Relaxed crystal structures

CeMo2O8 (P-3m1), relaxed in r2SCAN+rVV10:
{"group": "P-3m1", "cell": {"a": 6.279, "c": 4.84}, "sites": [["Ce", "1a", 0, 0, 0], ["Mo", "2d", "1/3", "2/3", 0.3449], ["O", "2d", "1/3", "2/3", 0.6972], ["O", "6i", 0.1754, 0.8246, 0.2415]]}

Sb2TeO8 (P21/c), relaxed in r2SCAN+rVV10:
{"group": "P2_1/c", "cell": {"a": 9.733, "b": 4.82, "c": 5.337, "beta": 94.74}, "sites": [["Te", "2a", 0, 0, 0], ["Sb", "4e", 0.3574, 0.9898, 0.1369], ["O", "4e", 0.9429, 0.1874, 0.2942], ["O", "4e", 0.1809, 0.1578, 0.0474], ["O", "4e", 0.3152, 0.8453, 0.4507], ["O", "4e", 0.4388, 0.1677, 0.8387]]}

SiTe2O8 (P21), relaxed in r2SCAN+rVV10:
{"group": "P2_1", "cell": {"a": 9.292, "b": 4.849, "c": 5.174, "beta": 93.63}, "sites": [["Te", "2a", 0.0089, 0, 0.7525], ["Si", "2a", 0.3548, 0.9431, 0.8506], ["Te", "2a", 0.6351, 0.0316, 0.6411], ["O", "2a", 0.9476, 0.1699, 0.0588], ["O", "2a", 0.0517, 0.8205, 0.4375], ["O", "2a", 0.2011, 0.1258, 0.7996], ["O", "2a", 0.8123, 0.8523, 0.7092], ["O", "2a", 0.3189, 0.8428, 0.1526], ["O", "2a", 0.6901, 0.1658, 0.3286], ["O", "2a", 0.4312, 0.1638, 0.5894], ["O", "2a", 0.5389, 0.8512, 0.9036]]}

HfTe2O8 (P21), relaxed in r2SCAN+rVV10:
{"group": "P2_1", "cell": {"a": 9.874, "b": 4.834, "c": 5.395, "beta": 94.4}, "sites": [["Te", "2a", -0.0045, 0, 0.7482], ["Hf", "2a", 0.3489, 0.0136, 0.8958], ["Te", "2a", 0.6371, 0.0193, 0.6087], ["O", "2a", 0.9451, 0.1866, 0.0464], ["O", "2a", 0.0591, 0.8042, 0.4656], ["O", "2a", 0.1694, 0.1519, 0.7925], ["O", "2a", 0.8102, 0.8489, 0.7005], ["O", "2a", 0.3167, 0.8347, 0.21], ["O", "2a", 0.6788, 0.1587, 0.3078], ["O", "2a", 0.4414, 0.1906, 0.5784], ["O", "2a", 0.5625, 0.8568, 0.8931]]}

As2TeO8 (P21/c), relaxed in r2SCAN+rVV10:
{"group": "P2_1/c", "cell": {"a": 9.187, "b": 5.064, "c": 5.135, "beta": 91.97}, "sites": [["Te", "2a", 0, 0, 0], ["As", "4e", 0.3611, 0.9317, 0.0692], ["O", "4e", 0.9555, 0.181, 0.3146], ["O", "4e", 0.1995, 0.1163, 0.0248], ["O", "4e", 0.3124, 0.8482, 0.3895], ["O", "4e", 0.4475, 0.1462, 0.847]]}

GeTe2O8 (Cc), relaxed in r2SCAN+rVV10:
{"group": "Cc", "cell": {"a": 7.154, "b": 7.154, "c": 11.719, "beta": 109.87}, "sites": [["Te", "4a", 0, 0.1255, 0], ["Te", "4a", 0.4964, 0.1238, -0.0035], ["Ge", "4a", 0.8733, 0.1119, 0.2483], ["O", "4a", 0.7244, 0.0596, 0.9498], ["O", "4a", 0.2735, 0.1901, 0.0461], ["O", "4a", 0.9061, 0.376, 0.9505], ["O", "4a", 0.0902, 0.8715, 0.0466], ["O", "4a", 0.0233, 0.1723, 0.1636], ["O", "4a", 0.6324, 0.0471, 0.1594], ["O", "4a", 0.9859, 0.0802, 0.8371], ["O", "4a", 0.8582, 0.6917, 0.833]]}

As2SO8 (Cc), relaxed in r2SCAN+rVV10:
{"group": "Cc", "cell": {"a": 6.609, "b": 6.61, "c": 11.338, "beta": 109.23}, "sites": [["As", "4a", -0.0025, 0.1254, -0.0012], ["As", "4a", 0.5, 0.1273, 0], ["S", "4a", 0.8758, 0.1118, 0.2495], ["O", "4a", 0.7249, 0.0624, 0.951], ["O", "4a", 0.2688, 0.1931, 0.0442], ["O", "4a", 0.9067, 0.3814, 0.9548], ["O", "4a", 0.09, 0.8729, 0.0479], ["O", "4a", 0.0101, 0.1744, 0.1748], ["O", "4a", 0.658, 0.0458, 0.1715], ["O", "4a", 0.9811, 0.0645, 0.8265], ["O", "4a", 0.8517, 0.7142, 0.8253]]}

As2TeO8 (Cc), relaxed in r2SCAN+rVV10:
{"group": "Cc", "cell": {"a": 6.899, "b": 6.922, "c": 11.535, "beta": 108.7}, "sites": [["As", "4a", 0, 0.1157, 0], ["Te", "4a", 0.4968, 0.115, 0.997], ["As", "4a", 0.8792, 0.1098, 0.2488], ["O", "4a", 0.736, 0.0482, 0.9537], ["O", "4a", 0.2631, 0.1826, 0.0434], ["O", "4a", 0.9085, 0.3612, 0.9521], ["O", "4a", 0.0886, 0.8688, 0.0455], ["O", "4a", 0.0228, 0.1669, 0.161], ["O", "4a", 0.6363, 0.0431, 0.169], ["O", "4a", 0.9945, 0.0744, 0.8396], ["O", "4a", 0.8633, 0.6845, 0.8252]]}

WSb2O8 (Pc), relaxed in r2SCAN+rVV10:
{"group": "Pc", "cell": {"a": 9.744, "b": 4.871, "c": 5.412, "beta": 95.2}, "sites": [["W", "2a", 0.006, 0.7421, 0.027], ["Sb", "2a", 0.3659, 0.7381, 0.1118], ["Sb", "2a", 0.6473, 0.7622, 0.8401], ["O", "2a", 0.9582, 0.9473, 0.2765], ["O", "2a", 0.0544, 0.56, 0.6964], ["O", "2a", 0.1871, 0.8935, 0.0333], ["O", "2a", 0.8249, 0.6077, 0.927], ["O", "2a", 0.3218, 0.5895, 0.4191], ["O", "2a", 0.6915, 0.9096, 0.5328], ["O", "2a", 0.4454, 0.9187, 0.8158], ["O", "2a", 0.5676, 0.5818, 0.1366]]}

As2TeO8 (P21/c), relaxed in r2SCAN+rVV10:
{"group": "P2_1/c", "cell": {"a": 8.737, "b": 4.848, "c": 12.054, "beta": 101.87}, "sites": [["As", "4e", 0.1223, 0.7222, 0.1058], ["As", "4e", 0.2458, 0.2287, 0.9666], ["Te", "4e", 0.4163, 0.7431, 0.8303], ["O", "4e", 0.1373, 0.9089, 0.9912], ["O", "4e", 0.1682, 0.3894, 0.0841], ["O", "4e", 0.2268, 0.8775, 0.2232], ["O", "4e", 0.94, 0.6847, 0.1331], ["O", "4e", 0.342, 0.5457, 0.9451], ["O", "4e", 0.2989, 0.0642, 0.8484], ["O", "4e", 0.4088, 0.1032, 0.0694], ["O", "4e", 0.4721, 0.922, 0.7008]]}

As2TeO8 (P41), relaxed in r2SCAN+rVV10:
{"group": "P4_1", "cell": {"a": 4.893, "c": 21.908}, "sites": [["As", "4a", 0.2582, 0.7623, 0], ["Te", "4a", 0.7581, 0.2623, 0], ["As", "4a", 0.5018, 0.0207, 0.125], ["O", "4a", 0.3717, 0.7743, 0.0808], ["O", "4a", 0.642, 0.2857, 0.0858], ["O", "4a", 0.1445, 0.7495, 0.9189], ["O", "4a", 0.8748, 0.2375, 0.9146], ["O", "4a", 0.4319, 0.0691, 0.9777], ["O", "4a", 0.0842, 0.4555, 0.0223], ["O", "4a", 0.5674, 0.5809, 0.9776], ["O", "4a", 0.9484, 0.943, 0.0223]]}
